Relaxed surfaces of SiN (Pnnm)

Miller indices refer to the conventional cell with roughly a = 4.8 Å, b = 7.1 Å, c = 2.9 Å. A slab's termination, or an adsorbate's site, needn't be the most stable one. Unless it was free, the lattice is the bulk crystal's, which may come from another functional.

A (010) slab (8 N and 8 Si atoms), relaxed in r2SCAN:
16
Lattice="2.8859 0 0 0 4.7946 0 0 0 25.812" pbc="T T F"
Si 0 0.2 6.851
N 1.443 1.065 7.328
N 0 3.47 7.701
Si 1.443 2.605 8.14
Si 1.443 2.213 10.466
N 0 1.356 10.92
N 1.443 3.75 11.296
Si 0 4.61 11.743
Si 0 0.185 14.069
N 1.443 1.044 14.516
N 0 3.439 14.892
Si 1.443 2.582 15.346
Si 1.443 2.19 17.672
N 0 1.324 18.111
N 1.443 3.729 18.484
Si 0 4.594 18.961

A (100) slab (12 N and 12 Si atoms), relaxed in r2SCAN:
24
Lattice="2.8859 0 0 0 7.2096 0 0 0 27.7414" pbc="T T F"
Si 0 7.108 7.511
N 0 1.592 8.117
N 1.443 6.228 8.06
Si 1.443 2.303 8.81
Si 1.443 4.83 9.19
N 0 5.07 10.133
N 1.443 1.728 10.471
Si 0 1.209 11.291
Si 0 6.032 11.612
N 1.443 5.606 12.484
N 0 1.95 12.87
Si 1.443 2.426 13.715
Si 1.443 4.783 14.026
N 0 5.259 14.872
N 1.443 1.604 15.257
Si 0 1.177 16.129
Si 0 6 16.45
N 1.443 5.482 17.271
N 0 2.139 17.609
Si 1.443 2.38 18.551
Si 1.443 4.906 18.931
N 0 5.618 19.624
N 1.443 0.981 19.682
Si 0 0.101 20.231

A (120) slab (16 N and 16 Si atoms), relaxed in r2SCAN with the first 12 atoms held:
32
Lattice="2.8859 0 0 0 11.9971 0 0 0 25.17" pbc="T T F"
Si 0 8.219 10.545
N 1.443 3.689 10.62
N 0 9.945 10.813
Si 1.443 10.903 10.964
Si 1.443 4.426 12.203
N 0 5.384 12.354
N 1.443 11.64 12.547
Si 0 7.11 12.623
Si 0 0.054 13.426
N 1.443 7.521 13.501
N 0 1.78 13.695
Si 1.443 2.738 13.846
Si 0 10.91 7.029
Si 0 4.442 7.618
N 0 6.206 7.82
N 1.443 11.606 7.832
Si 1.443 7.173 8.04
Si 1.443 0.578 9.294
N 0 1.568 9.378
Si 0 3.29 9.72
N 1.443 7.808 9.652
Si 1.443 8.243 15.133
N 0 9.23 15.251
N 1.443 3.322 15.5
Si 0 10.937 15.505
N 1.443 7.019 16.238
N 1.443 11.462 16.344
Si 0 3.189 16.443
Si 1.443 5.601 16.883
N 0 1.717 17.322
N 0 4.737 17.293
Si 1.443 0.704 17.586

A (120) slab (16 N and 16 Si atoms), relaxed in r2SCAN with the first 12 atoms held:
32
Lattice="2.8859 0 0 0 11.9971 0 0 0 25.17" pbc="T T F"
Si 0 8.219 10.545
N 1.443 3.689 10.62
N 0 9.945 10.813
Si 1.443 10.903 10.964
Si 1.443 4.426 12.203
N 0 5.384 12.354
N 1.443 11.64 12.547
Si 0 7.11 12.623
Si 0 0.054 13.426
N 1.443 7.521 13.501
N 0 1.78 13.695
Si 1.443 2.738 13.846
Si 0 10.989 7.004
Si 0 4.064 7.43
N 1.443 11.653 7.817
N 0 6.016 7.872
Si 1.443 6.647 8.39
Si 1.443 0.575 9.317
N 0 1.537 9.434
N 1.443 7.796 9.605
Si 0 3.286 9.695
Si 1.443 8.254 15.147
N 0 9.236 15.247
N 1.443 3.329 15.494
Si 0 10.95 15.51
N 1.443 7.012 16.223
N 1.443 11.467 16.339
Si 0 3.18 16.442
Si 1.443 5.593 16.872
N 0 1.717 17.316
N 0 4.736 17.286
Si 1.443 0.7 17.616
